Relaxed surfaces of CuZn2InSe4 (I-42m)

Miller indices refer to the conventional cell with roughly a = 5.8 Å, c = 11.6 Å. A slab's termination, or an adsorbate's site, needn't be the most stable one. Unless it was free, the lattice is the bulk crystal's, which may come from another functional.

A (102) slab with CO added as an adsorbate (CCu4In4OSe16Zn8), relaxed in r2SCAN with the first 16 atoms held:
34
Lattice="5.7345 0 0 0 16.2394 0 0 0 20.6014" pbc="T T F"
Se 4.29 1.839 5.701
Se 4.435 10.114 5.788
Se 4.281 14.151 5.833
Se 4.305 6.153 5.888
Cu 5.353 12.178 6.515
Zn 5.439 16.077 6.507
In 5.372 3.914 6.581
Zn 5.493 8.161 6.604
Cu 3.118 2.045 7.798
Se 1.628 0.065 7.946
Zn 2.954 6.143 7.924
Zn 3.007 14.19 7.861
In 3.059 10.313 7.951
Se 1.405 12.298 8.064
Se 1.655 4.025 8.167
Se 1.537 8.104 8.2
Se 4.41 2.085 9.911
Se 4.547 6.146 9.898
Se 4.261 14.125 10.043
In 0.188 16.105 10.147
Zn 0.116 4.046 10.175
Se 4.469 10.127 10.167
Zn 0.131 12.234 10.234
Cu 0.209 8.175 10.275
Zn 2.635 1.992 11.506
In 2.686 6.208 11.646
Zn 2.519 10.308 11.581
Cu 2.472 14.213 11.589
Se 1.451 4.015 12.226
Se 1.562 0.049 12.314
Se 1.388 12.243 12.271
Se 1.42 8.261 12.361
C 4.274 6.15 13.739
O 4.726 6.232 14.763
